Relaxed structures from a DFT study of gaseous SnH2; name: tin dihydride

They can include metastable forms and fragments. An ion may have rearranged or come apart. Learned potentials proposed many of the starting structures.

The neutral form of SnH2 (2 H and 1 Sn atoms, singlet), relaxed in ωB97X-D3(BJ):
3
pbc="F F F"
Sn -0.739 0.328 0.148
H 0.416 0.438 -1.179
H 0.323 -0.767 1.031

The cation of SnH2 (2 H and 1 Sn atoms, charge +1, doublet), relaxed in ωB97X-D3(BJ):
3
pbc="F F F"
Sn -1.457 0.642 0.333
H 0.733 -0.137 -0.5
H 0.724 -0.505 0.167

The anion of SnH2 (2 H and 1 Sn atoms, charge -1, doublet), relaxed in ωB97X-D3(BJ):
3
pbc="F F F"
Sn 0.823 -0.049 -0.12
H -0.212 0.409 1.274
H -0.611 -0.361 -1.154
